Relaxed structures: P-3m1 BaMg2Sb2(0001) on I4/mcm TlInSe2(100)

6 cells of BaMg2Sb2(0001) on 2 of TlInSe2(100), with [1-100] along [010]; the film is strained by −2.4% and −4.2% in the plane and +2.2% along its normal. The learned potential PET-MAD placed the film on the substrate, for up to three pairs of terminations. DFT then relaxed up to 6 Å on each side of the interface, with the rest of the substrate held and the rest of the film rigid, and the same atoms of each slab alone.

The interface (18 Ba, 24 In, 36 Mg, 36 Sb, 48 Se and 24 Tl atoms), relaxed in r2SCAN+rVV10:
186
Lattice="0 8.0701 0 -13.7324 0 0 0 0 61.44" pbc="T T F"
Se -6.873 1.442 6.659
Se -0.007 1.442 6.659
Se -10.309 6.632 6.657
Se -3.443 6.632 6.657
In -12.021 0.009 7.957
In -5.154 0.009 7.957
In -8.588 8.065 7.953
In -1.722 8.065 7.953
Tl -8.588 4.011 8.142
Tl -1.722 4.011 8.142
Tl -12.021 4.059 8.144
Tl -5.155 4.059 8.144
Se -10.299 1.412 9.396
Se -3.433 1.412 9.396
Se -6.868 6.66 9.395
Se -0.002 6.66 9.395
Se -6.866 2.636 10.665
Se 0 2.636 10.665
Se -10.299 5.432 10.665
Se -3.433 5.432 10.665
Tl -12.016 0 12.058
Tl -8.583 0 12.058
Tl -5.15 0 12.058
Tl -1.716 0 12.058
In -12.016 4.035 12.058
In -8.583 4.035 12.058
In -5.15 4.035 12.058
In -1.716 4.035 12.058
Se -10.299 2.634 13.46
Se -3.433 2.634 13.46
Se -6.866 5.436 13.46
Se 0 5.436 13.46
Se -6.866 1.401 14.692
Se 0 1.401 14.692
Se -10.299 6.669 14.692
Se -3.433 6.669 14.692
In -12.016 0 16.093
In -8.583 0 16.093
In -5.15 0 16.093
In -1.716 0 16.093
Tl -12.016 4.035 16.093
Tl -8.583 4.035 16.093
Tl -5.15 4.035 16.093
Tl -1.716 4.035 16.093
Se -10.299 1.401 17.494
Se -3.433 1.401 17.494
Se -6.866 6.669 17.494
Se 0 6.669 17.494
Se -6.866 2.634 18.727
Se 0 2.634 18.727
Se -10.299 5.436 18.727
Se -3.433 5.436 18.727
Tl -12.016 0 20.128
Tl -8.583 0 20.128
Tl -5.15 0 20.128
Tl -1.716 0 20.128
In -12.016 4.035 20.128
In -8.583 4.035 20.128
In -5.15 4.035 20.128
In -1.716 4.035 20.128
Se -10.299 2.634 21.529
Se -3.433 2.634 21.529
Se -6.866 5.436 21.529
Se 0 5.436 21.529
Se -6.866 1.401 22.762
Se 0 1.401 22.762
Se -10.299 6.669 22.762
Se -3.433 6.669 22.762
In -12.016 0 24.163
In -8.583 0 24.163
In -5.15 0 24.163
In -1.716 0 24.163
Tl -12.016 4.035 24.163
Tl -8.583 4.035 24.163
Tl -5.15 4.035 24.163
Tl -1.716 4.035 24.163
Se -6.861 6.665 25.546
Se -10.31 1.39 25.574
Se -3.431 1.383 25.564
Se -13.723 6.695 25.593
Se -13.649 2.577 26.825
Se -6.967 2.565 26.767
Se -3.424 5.423 26.759
Se -10.285 5.543 26.841
In -5.146 3.93 28.025
Tl -11.831 0.053 28.12
In -1.718 3.972 28.117
Tl -5.439 8.035 28.13
Tl -1.761 8.022 28.147
In -12.024 4.118 28.19
In -8.577 4.056 28.18
Se -3.443 2.417 29.3
Se -0.121 5.537 29.439
Se -6.722 5.405 29.472
Tl -8.696 7.987 29.494
Se -10.31 3.047 29.844
Mg -3.411 1.497 31.883
Mg -10.292 4.947 31.889
Mg -12.571 1.329 32.03
Mg -5.77 5.248 31.973
Mg -1.052 5.285 31.96
Mg -8.002 1.392 32.229
Sb -10.285 7.797 32.246
Sb -5.704 8.034 32.482
Sb -1.155 8.037 32.577
Sb -3.409 4.087 32.876
Sb -12.581 3.911 32.996
Sb -8.003 3.966 33.059
Ba -12.589 6.666 35.007
Ba -7.984 6.687 35.037
Ba -3.419 6.723 34.998
Ba -5.642 2.622 35.062
Ba -1.179 2.609 35.052
Ba -10.3 2.612 35.158
Sb -12.574 1.269 37.294
Sb -7.997 1.269 37.294
Sb -3.42 1.269 37.294
Sb -10.286 5.304 37.294
Sb -5.708 5.304 37.294
Sb -1.131 5.304 37.294
Mg -12.575 3.947 38.22
Mg -7.997 3.947 38.22
Mg -3.42 3.947 38.22
Mg -10.286 7.982 38.22
Mg -5.709 7.982 38.22
Mg -1.131 7.982 38.22
Mg -12.575 1.284 40.209
Mg -7.997 1.284 40.209
Mg -3.42 1.284 40.209
Mg -10.286 5.319 40.209
Mg -5.709 5.319 40.209
Mg -1.131 5.319 40.209
Sb -12.575 3.962 41.135
Sb -7.997 3.962 41.135
Sb -3.42 3.962 41.135
Sb -10.286 7.997 41.135
Sb -5.708 7.997 41.135
Sb -1.131 7.997 41.135
Ba -10.286 2.616 43.38
Ba -5.709 2.616 43.38
Ba -1.131 2.616 43.38
Ba -12.575 6.651 43.38
Ba -7.997 6.651 43.38
Ba -3.42 6.651 43.38
Sb -12.574 1.269 45.627
Sb -7.997 1.269 45.627
Sb -3.42 1.269 45.627
Sb -10.286 5.304 45.627
Sb -5.708 5.304 45.627
Sb -1.131 5.304 45.627
Mg -12.575 3.947 46.552
Mg -7.997 3.947 46.552
Mg -3.42 3.947 46.552
Mg -10.286 7.982 46.552
Mg -5.709 7.982 46.552
Mg -1.131 7.982 46.552
Mg -12.575 1.284 48.541
Mg -7.997 1.284 48.541
Mg -3.42 1.284 48.541
Mg -10.286 5.319 48.541
Mg -5.709 5.319 48.541
Mg -1.131 5.319 48.541
Sb -12.575 3.962 49.468
Sb -7.997 3.962 49.468
Sb -3.42 3.962 49.468
Sb -10.286 7.997 49.468
Sb -5.708 7.997 49.468
Sb -1.131 7.997 49.468
Ba -10.285 2.606 51.708
Ba -5.708 2.606 51.708
Ba -1.13 2.606 51.708
Ba -12.574 6.641 51.708
Ba -7.997 6.641 51.708
Ba -3.419 6.641 51.708
Sb -12.577 1.252 54.052
Sb -7.999 1.252 54.052
Sb -3.422 1.252 54.052
Sb -10.288 5.287 54.052
Sb -5.711 5.287 54.052
Sb -1.133 5.287 54.052
Mg -12.579 3.927 54.693
Mg -8.001 3.927 54.693
Mg -3.424 3.927 54.693
Mg -10.29 7.962 54.693
Mg -5.712 7.962 54.693
Mg -1.135 7.962 54.693

The strained slab of P-3m1 BaMg2Sb2(0001) alone (18 Ba, 36 Mg and 36 Sb atoms), relaxed in r2SCAN+rVV10:
90
Lattice="0 8.0701 0 -13.7324 0 0 0 0 35.84" pbc="T T F"
Mg -12.577 1.277 6.607
Mg -8.002 1.277 6.608
Mg -3.424 1.277 6.611
Mg -10.289 5.314 6.61
Mg -5.711 5.312 6.611
Mg -1.137 5.311 6.609
Sb -3.422 3.949 7.248
Sb -12.577 3.949 7.253
Sb -7.999 3.95 7.253
Sb -10.288 7.987 7.254
Sb -5.711 7.986 7.254
Sb -1.132 7.986 7.253
Ba -10.289 2.595 9.592
Ba -5.712 2.597 9.595
Ba -1.133 2.597 9.595
Ba -12.578 6.631 9.594
Ba -8.001 6.631 9.595
Ba -3.422 6.631 9.595
Sb -12.575 1.238 11.834
Sb -7.997 1.238 11.834
Sb -3.42 1.238 11.834
Sb -10.286 5.273 11.834
Sb -5.709 5.273 11.834
Sb -1.131 5.273 11.834
Mg -12.575 3.915 12.76
Mg -7.998 3.915 12.76
Mg -3.42 3.915 12.76
Mg -10.287 7.95 12.76
Mg -5.709 7.95 12.76
Mg -1.132 7.95 12.76
Mg -12.575 1.253 14.749
Mg -7.998 1.253 14.749
Mg -3.42 1.253 14.749
Mg -10.286 5.288 14.749
Mg -5.709 5.288 14.749
Mg -1.131 5.288 14.749
Sb -12.575 3.93 15.675
Sb -7.997 3.93 15.675
Sb -3.42 3.93 15.675
Sb -10.286 7.965 15.675
Sb -5.709 7.965 15.675
Sb -1.131 7.965 15.675
Ba -10.286 2.584 17.92
Ba -5.709 2.584 17.92
Ba -1.131 2.584 17.92
Ba -12.575 6.619 17.92
Ba -7.998 6.619 17.92
Ba -3.42 6.619 17.92
Sb -12.575 1.238 20.166
Sb -7.997 1.238 20.166
Sb -3.42 1.238 20.166
Sb -10.286 5.273 20.166
Sb -5.709 5.273 20.166
Sb -1.131 5.273 20.166
Mg -12.575 3.915 21.092
Mg -7.998 3.915 21.092
Mg -3.42 3.915 21.092
Mg -10.287 7.95 21.092
Mg -5.709 7.95 21.092
Mg -1.132 7.95 21.092
Mg -12.575 1.253 23.082
Mg -7.998 1.253 23.082
Mg -3.42 1.253 23.082
Mg -10.286 5.288 23.082
Mg -5.709 5.288 23.082
Mg -1.131 5.288 23.082
Sb -12.575 3.93 24.008
Sb -7.997 3.93 24.008
Sb -3.42 3.93 24.008
Sb -10.286 7.965 24.008
Sb -5.709 7.965 24.008
Sb -1.131 7.965 24.008
Ba -10.286 2.575 26.248
Ba -5.708 2.575 26.248
Ba -1.131 2.575 26.248
Ba -12.574 6.61 26.248
Ba -7.997 6.61 26.248
Ba -3.419 6.61 26.248
Sb -12.577 1.22 28.592
Sb -8 1.22 28.592
Sb -3.422 1.22 28.592
Sb -10.288 5.255 28.592
Sb -5.711 5.255 28.592
Sb -1.133 5.255 28.592
Mg -12.579 3.895 29.233
Mg -8.002 3.895 29.233
Mg -3.424 3.895 29.233
Mg -10.29 7.93 29.233
Mg -5.713 7.93 29.233
Mg -1.135 7.93 29.233
